Relaxed structures: Cmc21 Al4CO4(110) on Fd-3m Ge(111)

2 cells of Al4CO4(110) on 7 of Ge(111), with [1-12] along [2-31]; the film is strained by +3.2% and +1.0% in the plane and −1.8% along its normal. The learned potential PET-MAD placed the film on the substrate, for up to three pairs of terminations. DFT then relaxed up to 6 Å on each side of the interface, with the rest of the substrate held and the rest of the film rigid, and the same atoms of each slab alone.

The interface (64 Al, 16 C, 98 Ge, 7 H and 64 O atoms), relaxed in r2SCAN+rVV10:
249
Lattice="-2.0004 10.3944 0 -8.0016 -6.9296 0 0 0 56" pbc="T T F"
H -7.991 -2.309 6.678
H -3.99 -2.309 6.678
H -5.991 1.156 6.678
H -1.99 1.156 6.678
H -7.991 4.621 6.678
H -3.99 4.621 6.678
H -1.99 8.085 6.678
Ge -7.993 -2.308 8.22
Ge -3.992 -2.308 8.22
Ge -5.992 1.157 8.22
Ge -1.992 1.157 8.22
Ge -7.993 4.622 8.22
Ge -3.992 4.622 8.22
Ge -1.992 8.086 8.22
Ge -7.994 -4.618 8.999
Ge -5.993 -1.153 8.999
Ge -1.992 -1.153 8.999
Ge -7.994 2.312 8.999
Ge -3.993 2.312 8.999
Ge -5.993 5.776 8.999
Ge -1.992 5.776 8.999
Ge -7.994 -4.619 11.444
Ge -5.994 -1.154 11.444
Ge -1.993 -1.154 11.444
Ge -7.994 2.31 11.444
Ge -3.993 2.31 11.444
Ge -5.994 5.775 11.444
Ge -1.993 5.775 11.444
Ge -5.994 -3.464 12.266
Ge -7.995 0 12.266
Ge -3.994 0 12.266
Ge -9.995 3.465 12.266
Ge -5.994 3.465 12.266
Ge -1.994 3.465 12.266
Ge -3.994 6.93 12.266
Ge -6.001 -3.465 14.715
Ge -8.002 0 14.715
Ge -4.001 0 14.715
Ge 0 0 14.715
Ge -6.001 3.465 14.715
Ge -2 3.465 14.715
Ge -4.001 6.93 14.715
Ge -8.002 -2.31 15.532
Ge -4.001 -2.31 15.532
Ge -6.001 1.155 15.532
Ge -2 1.155 15.532
Ge -8.002 4.62 15.532
Ge -4.001 4.62 15.532
Ge -2 8.084 15.532
Ge -8.002 -2.31 17.982
Ge -4.001 -2.31 17.982
Ge -6.001 1.155 17.982
Ge -2 1.155 17.982
Ge -8.002 4.62 17.982
Ge -4.001 4.62 17.982
Ge -2 8.084 17.982
Ge -8.002 -4.62 18.798
Ge -6.001 -1.155 18.798
Ge -2 -1.155 18.798
Ge -8.002 2.31 18.798
Ge -4.001 2.31 18.798
Ge -6.001 5.775 18.798
Ge -2 5.775 18.798
Ge -8.002 -4.62 21.248
Ge -6.001 -1.155 21.248
Ge -2 -1.155 21.248
Ge -8.002 2.31 21.248
Ge -4.001 2.31 21.248
Ge -6.001 5.775 21.248
Ge -2 5.775 21.248
Ge -6.001 -3.465 22.065
Ge -8.002 0 22.065
Ge -4.001 0 22.065
Ge 0 0 22.065
Ge -6.001 3.465 22.065
Ge -2 3.465 22.065
Ge -4.001 6.93 22.065
Ge -6.016 -3.453 24.544
Ge -8.006 -0.048 24.538
Ge -3.974 -0.041 24.511
Ge -1.977 3.444 24.519
Ge -6.082 3.479 24.477
Ge -4.033 6.971 24.548
Ge -2.003 10.388 24.523
Ge -4.036 4.598 25.119
Ge -5.972 1.152 25.174
Ge -2 1.125 25.366
Ge -8.056 4.647 25.389
Ge -1.989 8.081 25.382
Ge -8.006 -2.342 25.452
Ge -4.033 -2.304 25.498
Ge -4.217 4.637 27.496
Ge -5.83 1.144 27.561
Ge -7.981 -2.404 27.947
Ge -1.9 1.291 27.864
Ge -8.103 4.787 27.854
Ge -1.942 8.098 27.921
Ge -4.194 -2.307 28.085
Ge -7.779 2.404 28.324
Ge -2.158 5.631 28.278
Ge -2.06 -1.112 28.388
Ge -3.951 2.431 28.55
Ge -6.192 -0.929 28.843
Ge -6.008 5.702 28.77
Ge -8.013 -4.649 29.154
O -7.024 2.332 30.075
O -2.745 5.504 30.08
Al -6.429 3.963 30.714
Al -6.988 0.682 30.818
Al -2.368 7.087 30.819
Al -3.035 3.899 30.996
O -7.875 4.687 31.249
O -3.737 8.052 31.156
O -2.7 2.007 31.619
C -8.683 0.307 31.696
O -1.374 4.11 31.738
O -5.438 0.623 31.777
C -4.818 3.802 31.761
O -6.638 -1.917 31.985
Al -1.007 2.376 32.011
Al -8.294 -1.523 32.346
Al -5.218 -1.077 32.325
Al -4.361 1.991 32.327
Al -8.141 4.836 32.934
Al -4.099 8.275 32.864
Al -8.953 1.598 33.117
Al -5.014 5.064 33.166
C -7.936 -5.008 33.526
C -3.856 -1.528 33.534
O -7.976 3.1 33.548
O -6.646 5.719 33.544
O -3.971 6.558 33.521
O -2.615 9.166 33.469
O -8.383 -1.835 34.116
O -4.282 1.625 34.084
Al -4.48 -3.145 34.493
Al -0.469 0.298 34.475
Al -7.762 -3.451 34.651
Al -3.708 0.004 34.678
O -8.424 0.94 34.709
O -4.432 4.42 34.741
O -6.086 -3.051 35.204
O -2.056 0.367 35.234
Al -7.819 2.542 35.282
Al -3.81 6.022 35.279
Al -8.585 -0.645 35.459
Al -4.574 2.819 35.452
O -9.342 3.365 35.856
O -5.334 6.853 35.855
O -8.264 -3.237 36.43
O -4.263 0.228 36.43
C -6.261 2.482 36.389
C -2.26 5.947 36.389
O -7.04 -0.718 36.458
O -3.039 2.747 36.458
Al -6.619 -2.456 36.81
Al -2.618 1.009 36.81
Al -5.949 0.636 37.001
Al -1.948 4.101 37.001
Al -9.629 3.521 37.62
Al -5.628 6.986 37.62
Al -6.467 3.737 37.811
Al -2.466 7.202 37.811
C -5.412 -2.841 38.232
C -1.411 0.624 38.232
O -9.459 1.794 38.19
O -8.128 4.403 38.163
O -5.458 5.259 38.19
O -4.127 7.867 38.163
O -5.844 0.321 38.768
O -1.843 3.786 38.768
Al -5.983 -4.461 39.164
Al -1.982 -0.996 39.164
Al -5.253 -1.308 39.346
Al -1.252 2.157 39.346
O -5.913 3.122 39.403
O -1.912 6.587 39.403
O -7.581 -4.401 39.892
O -3.58 -0.936 39.892
Al -9.307 1.265 39.945
Al -5.307 4.73 39.945
Al -6.076 1.525 40.122
Al -2.075 4.99 40.122
O -6.831 5.549 40.523
O -2.83 9.014 40.523
O -8.539 -2.016 41.125
O -5.762 -1.071 41.097
C -7.76 1.184 41.056
O -4.538 1.449 41.125
O -1.762 2.394 41.097
C -3.76 4.649 41.056
Al -8.119 -3.755 41.477
Al -4.118 -0.29 41.477
Al -7.449 -0.662 41.669
Al -3.448 2.802 41.669
Al -7.128 5.687 42.288
Al -3.127 9.152 42.288
Al -7.967 2.439 42.479
Al -3.966 5.903 42.479
O -9.628 3.104 42.831
O -5.627 6.569 42.831
C -6.911 -4.139 42.9
C -2.911 -0.674 42.9
O -6.957 3.96 42.857
O -2.956 7.425 42.857
O -7.343 -0.977 43.435
O -3.342 2.487 43.435
Al -7.472 -5.758 43.843
Al -3.471 -2.293 43.843
Al -6.751 -2.6 44.026
Al -2.75 0.864 44.026
O -7.424 1.811 44.062
O -3.423 5.275 44.062
O -5.069 -2.235 44.571
O -1.069 1.23 44.571
Al -6.814 3.403 44.622
Al -2.813 6.868 44.622
Al -7.565 0.214 44.795
Al -3.564 3.679 44.795
O -8.317 4.253 45.196
O -4.316 7.718 45.196
C -9.254 -0.123 45.735
C -5.253 3.342 45.735
O -7.255 -2.341 45.772
O -6.022 0.159 45.751
O -3.255 1.123 45.772
O -2.021 3.624 45.751
Al -5.617 -1.552 46.145
Al -1.617 1.912 46.145
Al -4.962 1.503 46.42
Al -0.961 4.968 46.42
Al -9.488 1.269 46.975
Al -8.628 4.255 46.984
Al -5.487 4.734 46.975
Al -4.627 7.719 46.984
O -8.514 2.578 47.426
O -4.513 6.043 47.426
O -7.129 5.204 47.508
O -3.128 8.669 47.508
C -4.402 -2.005 47.577
C -0.401 1.46 47.577
O -8.87 -2.387 48.084
O -4.869 1.078 48.084
Al -5.209 -3.573 48.297
Al -1.208 -0.108 48.297
Al -8.088 -3.823 48.527
Al -4.087 -0.358 48.527
O -6.572 -3.656 49.289
O -2.571 -0.191 49.289

The strained slab of Cmc21 Al4CO4(110) alone (64 Al, 16 C and 64 O atoms), relaxed in r2SCAN+rVV10:
144
Lattice="-2.0004 10.3944 0 -8.0016 -6.9296 0 0 0 33.6" pbc="T T F"
O -6.826 2.226 7.148
O -2.825 5.691 7.148
Al -6.44 3.702 7.915
Al -2.44 7.168 7.915
Al -7.095 0.896 8.151
Al -3.094 4.361 8.151
O -7.747 4.679 8.362
O -3.747 8.145 8.361
C -8.757 0.305 8.864
O -5.497 0.579 8.928
C -4.756 3.77 8.864
O -1.496 4.043 8.928
O -6.693 -1.902 9.007
O -2.692 1.563 9.007
Al -8.334 -1.542 9.458
Al -5.274 -1.111 9.482
Al -4.333 1.923 9.458
Al -1.274 2.354 9.482
Al -8.15 4.824 10.03
Al -4.149 8.289 10.03
Al -9.038 1.57 10.305
Al -5.037 5.035 10.305
C -7.924 -5.015 10.71
C -3.923 -1.551 10.71
O -8.018 3.078 10.673
O -6.667 5.683 10.698
O -4.018 6.543 10.672
O -2.667 9.148 10.698
O -8.379 -1.85 11.245
O -4.378 1.615 11.245
Al -4.495 -3.176 11.655
Al -0.494 0.289 11.654
Al -7.756 -3.459 11.823
Al -3.755 0.006 11.823
O -8.448 0.93 11.876
O -4.447 4.395 11.876
O -6.098 -3.072 12.375
O -2.097 0.393 12.375
Al -7.838 2.538 12.427
Al -3.838 6.003 12.427
Al -8.609 -0.66 12.608
Al -4.608 2.804 12.608
O -9.358 3.359 13.015
O -5.357 6.823 13.015
C -6.288 2.477 13.545
C -2.288 5.942 13.545
O -8.291 -3.242 13.586
O -7.067 -0.723 13.614
O -4.29 0.222 13.586
O -3.066 2.742 13.614
Al -6.647 -2.461 13.966
Al -2.646 1.003 13.966
Al -5.976 0.631 14.157
Al -1.976 4.096 14.157
Al -9.657 3.516 14.777
Al -5.656 6.981 14.777
Al -6.495 3.732 14.967
Al -2.494 7.197 14.967
O -9.486 1.789 15.346
O -8.155 4.397 15.319
O -5.485 5.254 15.346
O -4.155 7.862 15.319
C -5.439 -2.846 15.388
C -1.438 0.619 15.388
O -5.871 0.316 15.924
O -1.87 3.781 15.924
Al -6.01 -4.466 16.32
Al -2.01 -1.002 16.32
Al -5.28 -1.313 16.502
Al -1.28 2.151 16.502
O -5.941 3.117 16.559
O -1.94 6.582 16.559
O -7.608 -4.406 17.048
O -3.607 -0.941 17.048
Al -9.335 1.26 17.101
Al -5.334 4.725 17.101
Al -6.104 1.52 17.278
Al -2.103 4.984 17.278
O -6.858 5.544 17.679
O -2.857 9.009 17.679
C -7.788 1.179 18.212
C -3.787 4.643 18.212
O -8.567 -2.021 18.281
O -5.79 -1.076 18.253
O -4.566 1.443 18.281
O -1.789 2.388 18.253
Al -8.146 -3.76 18.634
Al -4.146 -0.295 18.634
Al -7.476 -0.668 18.825
Al -3.475 2.797 18.825
Al -7.156 5.682 19.444
Al -3.155 9.147 19.444
Al -7.994 2.433 19.635
Al -3.993 5.898 19.635
O -9.655 3.099 19.987
O -6.985 3.955 20.014
O -5.654 6.564 19.987
O -2.984 7.42 20.014
C -6.939 -4.144 20.056
C -2.938 -0.68 20.056
O -7.371 -0.983 20.591
O -3.37 2.482 20.591
Al -7.5 -5.764 20.999
Al -3.499 -2.299 20.999
Al -6.779 -2.606 21.182
Al -2.778 0.859 21.182
O -7.452 1.805 21.218
O -3.451 5.27 21.218
O -5.097 -2.24 21.727
O -1.096 1.225 21.727
Al -6.841 3.398 21.778
Al -2.84 6.863 21.778
Al -7.592 0.209 21.951
Al -3.591 3.674 21.951
O -8.344 4.248 22.352
O -4.343 7.713 22.352
O -7.283 -2.347 22.928
C -9.282 -0.128 22.891
O -6.049 0.154 22.907
O -3.282 1.118 22.928
C -5.281 3.337 22.891
O -2.049 3.619 22.907
Al -5.645 -1.558 23.301
Al -1.644 1.907 23.301
Al -4.989 1.498 23.576
Al -0.989 4.963 23.576
Al -9.515 1.264 24.131
Al -8.656 4.249 24.14
Al -5.514 4.729 24.131
Al -4.655 7.714 24.14
O -8.542 2.573 24.582
O -4.541 6.038 24.582
C -4.43 -2.01 24.733
C -0.429 1.455 24.733
O -7.156 5.199 24.664
O -3.156 8.664 24.664
O -4.897 1.073 25.24
O -0.896 4.538 25.24
Al -5.236 -3.578 25.453
Al -1.235 -0.113 25.453
Al -8.115 -3.828 25.683
Al -4.115 -0.363 25.683
O -6.6 -3.661 26.445
O -2.599 -0.196 26.445
